Relaxed point defects in Cu3Al (Pmmn)

Each is one defect in a periodic cell, named by the atoms that it adds and removes. Nearby atoms may have rearranged, and its site needn't be the most stable one. Unless it was free, the lattice is the bulk crystal's, which may come from another functional.

Sb in place of one Cu atom (Al16Cu47Sb), relaxed in r2SCAN:
64
Lattice="8.3787 -5.1192 0 8.3787 5.1192 0 0 5.1192 8.9848" pbc="T T T"
Al 9.426 3.726 0.562
Cu 9.426 -3.84 0.667
Al 5.255 -1.285 0.721
Al 13.597 -1.285 0.721
Cu 5.249 1.287 0.727
Cu 13.603 1.287 0.727
Al 9.426 -1.289 0.758
Cu 9.426 1.25 0.752
Cu 7.321 -2.553 1.525
Cu 3.218 -0.017 1.473
Cu 7.325 -0.006 1.514
Cu 11.527 -0.006 1.514
Cu 3.152 2.566 1.525
Cu 7.336 2.562 1.511
Cu 11.516 2.562 1.511
Cu 7.255 5.102 1.473
Cu 5.273 2.579 2.95
Cu 13.579 2.579 2.95
Sb 9.426 5.127 2.93
Cu 9.426 -2.498 2.997
Cu 5.249 0.018 2.97
Cu 9.426 0.007 2.982
Cu 13.604 0.018 2.97
Cu 9.426 2.488 2.981
Cu 7.326 -1.257 3.745
Cu 3.147 3.862 3.745
Al 7.33 1.283 3.753
Al 11.522 1.283 3.753
Al 3.296 1.372 3.815
Cu 7.29 3.832 3.801
Cu 11.562 3.832 3.801
Al 7.178 6.491 3.815
Al 9.426 -1.273 5.221
Cu 9.426 1.269 5.239
Al 5.224 3.84 5.224
Al 13.628 3.84 5.224
Cu 5.282 1.283 5.261
Cu 13.571 1.283 5.261
Cu 9.426 6.405 5.256
Al 9.426 3.772 5.386
Cu 7.333 -0.005 6.006
Cu 3.147 2.572 6.018
Cu 7.329 2.568 6.026
Cu 11.523 2.568 6.026
Cu 3.141 5.114 6.006
Cu 7.323 5.126 6.018
Cu 11.529 5.126 6.018
Cu 7.327 7.692 6.018
Cu 9.426 -0.011 7.442
Cu 9.426 7.636 7.417
Cu 9.426 2.523 7.507
Cu 5.238 2.554 7.464
Cu 13.614 2.554 7.464
Cu 5.244 5.12 7.465
Cu 9.426 5.122 7.493
Cu 13.608 5.12 7.465
Al 7.313 1.277 8.242
Cu 3.162 3.837 8.227
Cu 7.336 3.839 8.247
Cu 11.516 3.839 8.247
Al 3.16 6.396 8.242
Cu 7.312 8.956 8.227
Al 7.331 6.398 8.259
Al 11.521 6.398 8.259

Sb in place of one Al atom (Al15Cu48Sb), relaxed in r2SCAN:
64
Lattice="8.3787 -5.1192 0 8.3787 5.1192 0 0 5.1192 8.9848" pbc="T T T"
Al 5.211 -1.28 0.729
Sb 9.426 -1.28 0.736
Al 13.641 -1.28 0.729
Cu 5.237 1.28 0.73
Cu 13.615 1.28 0.73
Al 9.426 3.839 0.734
Cu 9.426 -3.908 0.75
Cu 9.426 1.349 0.75
Cu 7.268 -2.583 1.54
Cu 3.145 -0.011 1.519
Cu 7.268 0.023 1.54
Cu 11.584 0.023 1.54
Cu 3.205 2.536 1.54
Cu 7.328 2.571 1.519
Cu 11.524 2.571 1.519
Cu 7.328 5.108 1.519
Cu 9.426 -2.601 3.031
Cu 5.23 0.003 2.981
Cu 9.426 0.041 3.031
Cu 13.622 0.003 2.981
Cu 5.244 2.557 2.981
Cu 9.426 2.566 2.981
Cu 13.608 2.557 2.981
Cu 9.426 5.112 2.981
Cu 7.325 -1.28 3.764
Al 3.147 1.274 3.764
Al 7.327 1.286 3.764
Al 11.526 1.286 3.764
Cu 3.149 3.839 3.764
Cu 7.33 3.839 3.751
Cu 11.523 3.839 3.751
Al 7.327 6.393 3.764
Al 9.426 -1.28 5.24
Cu 5.237 1.28 5.233
Cu 9.426 1.277 5.233
Cu 13.615 1.28 5.233
Al 5.238 3.839 5.229
Al 9.426 3.839 5.215
Al 13.614 3.839 5.229
Cu 9.426 6.402 5.233
Cu 7.327 -0.006 6.009
Cu 3.146 2.566 6.009
Cu 7.326 2.562 6.004
Cu 11.526 2.562 6.004
Cu 3.146 5.113 6.009
Cu 7.326 5.117 6.004
Cu 11.526 5.117 6.004
Cu 7.327 7.685 6.009
Cu 9.426 2.524 7.408
Cu 9.426 5.155 7.408
Cu 9.426 0.003 7.47
Cu 5.232 2.55 7.459
Cu 13.62 2.55 7.459
Cu 5.232 5.128 7.459
Cu 13.62 5.128 7.459
Cu 9.426 7.676 7.47
Al 7.322 1.263 8.244
Cu 3.147 3.839 8.238
Cu 7.265 3.839 8.204
Cu 11.587 3.839 8.204
Al 3.152 6.382 8.244
Al 7.322 6.416 8.244
Al 11.53 6.416 8.244
Cu 7.326 8.959 8.238
